Relaxed structures from a DFT study of As on Ga's site at the Ga core of the 30° Shockley partial in GaAs (F-43m)

They can include metastable forms and reference structures, such as a clean host or a free molecule. Learned potentials proposed many of the starting structures, and made any amorphous part.

The defect in the dipole's cell (As289Ga287), relaxed in r2SCAN:
576
Lattice="21.4436 -19.6645 0.9696 20.3312 19.6645 -0.8532 0 0 16.0337" pbc="T T T"
As 12.494 9.418 -0.36
Ga 28.723 10.218 -0.28
As 17.193 6.136 -0.181
Ga 26.45 6.937 -0.188
As 19.487 9.397 -0.166
As 26.424 9.388 -0.202
Ga 14.83 10.227 -0.237
Ga 21.803 10.21 -0.157
As 14.856 12.686 -0.218
Ga 24.115 13.48 -0.155
As 21.906 2.85 -0.058
Ga 17.257 3.685 -0.112
Ga 24.208 3.671 -0.078
As 24.145 6.123 -0.139
Ga 19.513 6.945 -0.146
As 21.806 12.664 -0.131
Ga 17.19 13.49 -0.144
As 17.257 15.942 -0.067
As 24.142 15.934 -0.087
Ga 19.587 16.779 -0.037
As 12.97 -0.459 0.141
As 19.717 -0.419 0.074
Ga 15.213 0.415 0.057
Ga 22.017 0.398 0.061
Ga 26.865 -2.861 0.249
Ga 12.988 -2.921 0.286
As 29.307 -6.916 0.406
As 31.699 -3.53 0.411
Ga 10.731 -6.312 0.468
Ga 31.633 -6.019 0.5
As 10.76 -3.902 0.472
As 8.393 -7.013 0.595
Ga 6.105 -2.899 0.713
Ga 34.114 -2.714 0.785
As 6.149 -0.425 0.852
As 34.254 -0.292 0.966
Ga 3.913 0.446 0.953
As 41.253 -0.424 1.081
Ga 38.962 0.403 1.131
As 4.227 2.889 1.191
Ga 6.586 3.692 1.259
As 6.64 6.15 1.365
Ga 34.499 3.633 1.479
As 34.505 6.107 1.524
Ga 8.984 6.938 1.555
Ga 11.329 10.27 1.616
As 11.429 2.811 1.681
As 13.689 6.136 1.722
Ga 29.905 6.984 1.689
As 29.891 9.424 1.699
As 9.588 -0.625 1.76
As 32.126 2.952 1.798
Ga 13.743 3.679 1.8
As 27.613 6.137 1.811
Ga 16.016 6.952 1.807
As 16.001 9.407 1.78
As 22.96 9.39 1.844
Ga 18.327 10.216 1.835
Ga 25.268 10.203 1.809
As 25.264 12.653 1.831
As 18.428 2.856 1.917
As 25.366 2.854 1.935
Ga 20.739 3.672 1.932
Ga 27.657 3.685 1.888
As 20.676 6.124 1.868
Ga 22.987 6.938 1.864
As 18.343 12.67 1.862
Ga 20.662 13.489 1.884
Ga 23.032 16.776 1.946
Ga 25.505 0.402 2.037
As 20.717 15.944 1.959
As 16.274 -0.418 2.117
As 23.207 -0.424 2.063
As 29.895 -0.357 2.1
Ga 11.768 0.397 2.074
Ga 18.57 0.407 2.077
As 18.743 -16.795 2.185
Ga 21.05 -15.959 2.158
As 21.112 -13.503 2.241
As 21.037 -3.692 2.195
Ga 16.407 -2.872 2.218
Ga 23.349 -2.876 2.201
Ga 16.48 -12.711 2.298
Ga 23.431 -12.681 2.254
As 16.491 -10.251 2.329
As 23.454 -10.224 2.286
Ga 18.801 -9.423 2.285
Ga 25.779 -9.406 2.332
As 18.783 -6.967 2.272
As 25.774 -6.946 2.311
Ga 14.156 -6.166 2.349
Ga 21.095 -6.147 2.258
As 14.117 -3.711 2.305
As 28.064 -3.653 2.299
Ga 30.401 -2.8 2.338
Ga 28.102 -6.118 2.381
Ga 9.56 -3.014 2.403
As 30.452 -10.249 2.484
Ga 11.877 -9.453 2.464
As 11.863 -7.009 2.492
As 32.793 -6.917 2.534
Ga 7.236 -6.204 2.613
As 32.045 0.61 2.577
Ga 35.133 -6.122 2.74
As 7.255 -3.759 2.662
Ga 7.502 0.416 2.738
As 35.185 -3.665 2.808
Ga 37.541 -2.881 2.908
As 2.85 -0.425 2.963
Ga 0.568 0.42 3.016
As 37.75 -0.427 3.093
Ga 35.435 0.346 3.053
As 7.801 2.83 3.251
As 35.625 2.824 3.454
Ga 33.38 6.963 3.549
Ga 10.173 3.591 3.606
As 10.166 6.078 3.593
As 12.495 9.416 3.647
As 31.039 6.27 3.707
Ga 12.493 6.94 3.699
Ga 28.736 10.218 3.723
As 14.926 2.855 3.848
Ga 31.027 3.859 3.789
As 17.189 6.127 3.827
Ga 26.456 6.951 3.819
As 19.491 9.394 3.841
As 26.43 9.4 3.804
Ga 14.827 10.232 3.769
As 14.846 12.696 3.786
As 21.907 2.852 3.948
As 28.791 2.88 3.906
Ga 17.251 3.673 3.9
Ga 24.206 3.672 3.934
As 24.152 6.125 3.868
Ga 19.51 6.94 3.864
Ga 21.808 10.211 3.851
As 21.821 12.667 3.875
Ga 17.18 13.496 3.864
Ga 24.134 13.487 3.852
As 24.19 15.946 3.917
As 17.239 15.951 3.942
Ga 19.567 16.778 3.972
As 19.758 -0.422 4.072
As 26.541 -0.431 4.119
Ga 15.056 0.41 4.09
Ga 22.05 0.401 4.058
Ga 28.791 0.417 4.119
As 22.194 -16.783 4.156
Ga 17.582 -15.974 4.206
Ga 24.52 -15.95 4.172
As 17.574 -3.696 4.219
As 24.521 -3.697 4.231
Ga 19.874 -2.874 4.19
As 12.734 -0.438 4.196
As 17.637 -13.515 4.287
As 24.588 -13.495 4.261
Ga 19.947 -12.689 4.251
Ga 26.918 -12.681 4.328
As 19.962 -10.233 4.286
Ga 15.347 -9.425 4.343
Ga 22.279 -9.415 4.285
As 15.326 -6.975 4.337
As 22.261 -6.961 4.272
Ga 17.628 -6.149 4.277
Ga 24.581 -6.149 4.299
Ga 12.943 -2.888 4.297
Ga 26.837 -2.871 4.272
As 13.05 -10.262 4.431
As 26.951 -10.22 4.351
As 29.295 -6.927 4.414
As 31.647 -3.574 4.42
Ga 29.285 -9.401 4.461
Ga 10.674 -6.15 4.484
Ga 31.626 -6.061 4.503
As 10.642 -3.669 4.495
As 8.386 -6.998 4.601
Ga 6.177 -2.903 4.714
Ga 34.022 -2.814 4.814
As 6.43 -0.439 4.809
Ga 4.105 0.417 4.923
As 34.281 -0.375 5.142
As 41.148 -0.422 5.094
Ga 38.85 0.412 5.142
Ga 32.09 0.731 5.069
As 4.258 2.875 5.189
Ga 6.603 3.681 5.252
As 6.65 6.142 5.361
Ga 34.53 3.756 5.476
As 34.535 6.194 5.54
Ga 8.989 6.936 5.556
Ga 11.329 10.265 5.624
As 11.389 2.787 5.712
As 32.22 3.052 5.726
As 13.678 6.119 5.734
Ga 29.89 7.015 5.738
As 29.886 9.447 5.725
Ga 13.724 3.654 5.817
As 27.602 6.153 5.827
Ga 16.009 6.941 5.813
As 15.998 9.4 5.782
Ga 18.326 10.212 5.839
Ga 25.269 10.198 5.819
As 25.261 12.646 5.845
As 18.434 2.856 5.923
Ga 20.743 3.671 5.942
Ga 27.63 3.704 5.887
As 20.679 6.122 5.875
Ga 22.989 6.935 5.871
As 22.96 9.386 5.852
As 18.346 12.667 5.861
Ga 20.666 13.488 5.884
Ga 23.041 16.782 5.935
As 30.137 -0.369 6.047
Ga 18.589 0.407 6.05
As 25.347 2.857 5.956
As 20.726 15.944 5.95
As 16.3 -0.423 6.064
As 23.151 -0.428 6.107
Ga 25.425 0.405 6.108
As 18.72 -16.792 6.197
Ga 21.035 -15.958 6.168
As 21.101 -13.503 6.249
As 21.032 -3.692 6.212
Ga 16.41 -2.876 6.211
Ga 23.342 -2.877 6.218
Ga 16.506 -12.669 6.307
Ga 23.42 -12.678 6.263
As 16.503 -10.221 6.342
As 23.448 -10.223 6.294
Ga 18.811 -9.408 6.297
Ga 25.774 -9.409 6.343
As 18.784 -6.956 6.287
As 25.769 -6.951 6.319
Ga 14.162 -6.168 6.342
Ga 21.095 -6.144 6.271
As 14.119 -3.715 6.283
As 28.058 -3.665 6.308
Ga 11.633 0.384 6.27
Ga 11.879 -9.456 6.437
As 11.867 -7.013 6.432
Ga 28.096 -6.127 6.393
Ga 30.385 -2.808 6.354
As 30.452 -10.252 6.49
As 32.789 -6.923 6.546
Ga 7.232 -6.217 6.632
Ga 9.531 -3.014 6.619
As 7.233 -3.777 6.707
Ga 35.129 -6.129 6.753
As 35.169 -3.666 6.835
Ga 37.527 -2.873 6.92
As 2.879 -0.415 6.892
Ga 7.369 0.436 6.934
Ga 0.585 0.42 6.955
As 37.678 -0.412 7.137
As 9.529 -0.619 7.248
Ga 35.37 0.445 7.226
As 7.767 2.857 7.279
As 35.604 2.896 7.469
Ga 10.153 3.609 7.628
As 10.158 6.088 7.604
Ga 33.371 6.992 7.569
As 31.058 6.206 7.712
Ga 12.49 6.941 7.708
As 12.495 9.415 7.655
Ga 28.721 10.226 7.744
Ga 31.059 3.764 7.758
As 17.195 6.134 7.834
Ga 26.447 6.946 7.839
As 19.491 9.394 7.847
As 26.423 9.394 7.819
Ga 14.831 10.224 7.772
As 14.857 12.685 7.786
As 14.947 2.854 7.855
As 28.794 2.894 7.884
Ga 17.258 3.684 7.905
As 24.143 6.126 7.883
Ga 19.514 6.943 7.87
Ga 21.806 10.208 7.858
As 21.811 12.661 7.882
Ga 17.191 13.493 7.863
Ga 24.12 13.478 7.86
As 17.259 15.948 7.932
As 24.149 15.931 7.924
Ga 28.938 0.448 8.01
As 21.9 2.851 7.966
Ga 24.2 3.675 7.953
Ga 19.59 16.781 7.969
As 22.2 -16.785 8.15
As 19.707 -0.419 8.098
As 26.655 -0.412 8.083
Ga 15.217 0.415 8.075
Ga 22.002 0.4 8.094
Ga 17.584 -15.963 8.224
Ga 24.527 -15.954 8.166
As 17.558 -3.689 8.231
As 24.531 -3.688 8.239
Ga 19.861 -2.87 8.203
As 12.974 -0.458 8.159
As 17.639 -13.505 8.298
As 24.589 -13.499 8.259
Ga 19.95 -12.685 8.264
Ga 26.923 -12.693 8.329
As 19.968 -10.228 8.296
Ga 22.283 -9.411 8.297
As 15.312 -6.963 8.35
As 22.268 -6.956 8.281
Ga 17.618 -6.142 8.29
Ga 24.587 -6.142 8.308
Ga 12.991 -2.92 8.303
Ga 26.849 -2.861 8.277
As 13.029 -10.224 8.446
As 26.951 -10.229 8.357
Ga 15.338 -9.415 8.356
As 29.292 -6.935 8.424
As 31.641 -3.585 8.43
Ga 29.284 -9.408 8.469
Ga 10.734 -6.313 8.484
Ga 31.622 -6.067 8.516
As 10.762 -3.902 8.489
As 8.394 -7.007 8.615
Ga 6.111 -2.903 8.727
Ga 34.007 -2.798 8.845
As 6.16 -0.428 8.857
Ga 3.928 0.446 8.951
As 41.228 -0.42 9.074
Ga 38.93 0.41 9.113
As 34.149 -0.353 9.22
As 4.231 2.888 9.203
Ga 6.589 3.691 9.273
As 6.641 6.148 9.381
Ga 34.494 3.746 9.516
As 34.528 6.186 9.549
Ga 8.985 6.936 9.572
Ga 11.33 10.261 9.634
As 11.429 2.811 9.699
As 32.194 2.995 9.736
As 13.688 6.136 9.739
Ga 29.899 7.006 9.724
As 29.889 9.441 9.728
As 9.59 -0.626 9.776
Ga 13.743 3.679 9.817
As 27.614 6.141 9.833
Ga 16.017 6.949 9.82
As 16.002 9.404 9.79
Ga 18.328 10.213 9.846
Ga 25.268 10.207 9.83
As 18.426 2.858 9.937
Ga 27.668 3.686 9.909
As 20.675 6.126 9.887
Ga 22.985 6.941 9.885
As 22.959 9.393 9.864
As 18.348 12.667 9.868
As 25.264 12.657 9.85
Ga 20.666 13.487 9.893
As 30.037 -0.405 10.026
As 25.372 2.858 9.958
Ga 20.735 3.674 9.954
As 20.725 15.942 9.962
Ga 23.04 16.775 9.954
As 16.272 -0.417 10.139
As 23.203 -0.421 10.094
Ga 11.77 0.397 10.091
Ga 18.567 0.409 10.102
Ga 25.499 0.406 10.076
As 18.738 -16.792 10.198
Ga 21.049 -15.958 10.169
As 21.039 -3.687 10.215
Ga 16.408 -2.87 10.237
Ga 23.35 -2.872 10.224
As 21.109 -13.503 10.255
Ga 16.501 -12.672 10.319
Ga 23.428 -12.684 10.27
As 16.502 -10.223 10.347
As 23.45 -10.227 10.303
Ga 18.811 -9.408 10.303
Ga 25.775 -9.413 10.349
As 18.788 -6.956 10.29
As 25.766 -6.956 10.328
Ga 21.099 -6.14 10.277
As 14.117 -3.708 10.324
As 28.05 -3.678 10.317
Ga 14.157 -6.162 10.368
Ga 28.092 -6.134 10.403
Ga 9.562 -3.015 10.421
Ga 30.374 -2.823 10.363
Ga 32.181 0.643 10.407
As 30.451 -10.253 10.502
Ga 11.878 -9.446 10.487
As 11.864 -7.004 10.512
As 32.796 -6.928 10.553
Ga 7.237 -6.203 10.635
As 7.256 -3.758 10.682
Ga 35.143 -6.148 10.751
As 35.203 -3.693 10.818
Ga 7.503 0.415 10.753
Ga 37.561 -2.889 10.916
As 2.874 -0.426 10.956
Ga 0.6 0.424 10.991
As 37.812 -0.435 11.104
Ga 35.524 0.364 11.172
As 7.801 2.83 11.268
As 35.63 2.849 11.457
Ga 10.172 3.591 11.624
As 10.165 6.077 11.61
Ga 33.384 6.978 11.582
As 31.054 6.253 11.721
Ga 12.493 6.94 11.718
As 12.495 9.415 11.668
Ga 31.091 3.838 11.756
As 17.186 6.13 11.845
Ga 26.457 6.954 11.838
As 26.429 9.403 11.825
Ga 14.831 10.221 11.782
Ga 28.737 10.219 11.754
As 14.857 12.679 11.798
As 14.924 2.856 11.866
As 28.842 2.863 11.895
Ga 17.248 3.676 11.919
As 24.153 6.127 11.888
Ga 19.507 6.943 11.881
As 19.488 9.397 11.858
Ga 21.805 10.215 11.869
As 21.818 12.671 11.892
Ga 17.191 13.483 11.873
Ga 24.131 13.491 11.87
As 17.262 15.934 11.943
As 24.186 15.949 11.935
As 21.909 2.854 11.968
Ga 24.209 3.674 11.951
Ga 19.585 16.774 11.977
As 19.761 -0.419 12.096
As 26.636 -0.419 12.111
Ga 15.052 0.411 12.11
Ga 22.053 0.404 12.086
Ga 28.926 0.384 12.057
As 22.201 -16.78 12.162
Ga 17.59 -15.966 12.223
Ga 24.524 -15.948 12.183
As 17.576 -3.693 12.238
As 24.532 -3.69 12.249
Ga 19.876 -2.87 12.21
As 12.731 -0.438 12.216
As 17.644 -13.507 12.303
As 24.591 -13.494 12.276
Ga 19.954 -12.684 12.27
Ga 26.921 -12.68 12.344
As 19.967 -10.227 12.304
Ga 22.283 -9.41 12.304
As 22.266 -6.956 12.29
Ga 17.631 -6.145 12.297
Ga 24.587 -6.144 12.317
Ga 12.941 -2.888 12.316
Ga 26.851 -2.866 12.29
As 26.954 -10.218 12.367
Ga 15.351 -9.418 12.365
As 15.328 -6.969 12.356
As 29.304 -6.926 12.431
As 31.671 -3.571 12.431
As 13.052 -10.25 12.456
Ga 29.288 -9.399 12.478
Ga 10.674 -6.149 12.505
Ga 31.636 -6.054 12.521
As 10.64 -3.668 12.514
As 8.386 -6.997 12.627
Ga 6.174 -2.901 12.732
Ga 34.073 -2.841 12.83
As 6.427 -0.437 12.825
Ga 4.102 0.42 12.937
Ga 32.311 0.628 12.898
As 41.242 -0.43 13.076
Ga 38.98 0.42 13.11
As 34.462 -0.44 13.21
As 4.256 2.877 13.204
Ga 6.602 3.681 13.269
As 6.651 6.144 13.378
Ga 34.543 3.728 13.507
As 34.542 6.173 13.559
Ga 8.989 6.939 13.574
Ga 11.33 10.274 13.644
As 11.386 2.788 13.73
As 32.254 2.95 13.692
As 29.893 9.421 13.747
Ga 13.722 3.655 13.835
As 13.676 6.119 13.753
As 27.612 6.142 13.836
Ga 16.007 6.943 13.833
Ga 29.909 6.978 13.757
As 15.996 9.401 13.803
Ga 25.265 10.2 13.838
As 18.433 2.858 13.941
Ga 27.657 3.691 13.865
As 20.676 6.125 13.893
Ga 22.987 6.938 13.887
As 22.957 9.39 13.87
Ga 18.324 10.213 13.858
As 25.257 12.649 13.864
As 18.344 12.667 13.882
Ga 20.663 13.49 13.903
As 30.281 -0.348 14.014
As 25.367 2.855 13.96
Ga 20.742 3.673 13.958
As 20.722 15.946 13.972
Ga 23.038 16.784 13.956
As 16.297 -0.423 14.082
As 23.196 -0.422 14.115
Ga 18.586 0.408 14.068
Ga 25.489 0.401 14.098
As 18.741 -16.786 14.204
Ga 21.048 -15.953 14.178
As 21.039 -3.688 14.229
Ga 16.409 -2.876 14.23
Ga 23.35 -2.873 14.233
As 21.11 -13.498 14.265
Ga 16.509 -12.675 14.327
Ga 23.428 -12.673 14.279
As 23.454 -10.217 14.311
Ga 18.813 -9.409 14.315
As 18.787 -6.956 14.304
As 25.78 -6.943 14.335
Ga 21.099 -6.141 14.288
As 14.118 -3.716 14.302
As 28.087 -3.652 14.319
Ga 11.627 0.385 14.288
As 16.505 -10.225 14.36
Ga 25.78 -9.401 14.36
Ga 14.161 -6.17 14.362
Ga 28.109 -6.114 14.408
Ga 30.424 -2.785 14.372
As 30.454 -10.248 14.508
Ga 11.878 -9.458 14.461
As 11.866 -7.015 14.454
As 32.794 -6.912 14.568
Ga 9.527 -3.011 14.638
Ga 7.228 -6.214 14.652
As 7.228 -3.774 14.727
Ga 35.146 -6.147 14.767
As 35.211 -3.701 14.843
Ga 37.568 -2.896 14.925
As 2.888 -0.414 14.915
Ga 0.598 0.423 14.982
Ga 7.358 0.437 14.956
As 37.929 -0.457 15.098
Ga 35.672 0.336 15.211
As 9.521 -0.617 15.269
As 7.763 2.857 15.297
As 35.652 2.824 15.459
Ga 10.15 3.61 15.646
As 10.156 6.089 15.621
Ga 33.377 6.967 15.584
Ga 31.078 3.667 15.726
As 31.081 6.134 15.73
Ga 12.489 6.944 15.726
As 14.946 2.854 15.872
As 28.788 2.897 15.888
Ga 29.009 0.468 15.953
As 26.714 -0.411 16.09
As 22.201 -16.781 16.168
Ga 17.593 -15.965 16.238
Ga 24.528 -15.952 16.185
As 17.558 -3.692 16.247
Ga 19.862 -2.871 16.217
As 17.649 -13.51 16.314
As 24.594 -13.496 16.277
Ga 19.956 -12.683 16.282
Ga 26.927 -12.687 16.346
As 19.972 -10.228 16.313
Ga 22.287 -9.408 16.314
As 22.273 -6.953 16.297
Ga 17.616 -6.147 16.306
Ga 24.594 -6.137 16.323
As 24.542 -3.682 16.254
As 26.958 -10.221 16.373
Ga 15.336 -9.426 16.374
As 15.311 -6.972 16.367
As 13.028 -10.244 16.464
Ga 29.29 -9.394 16.486
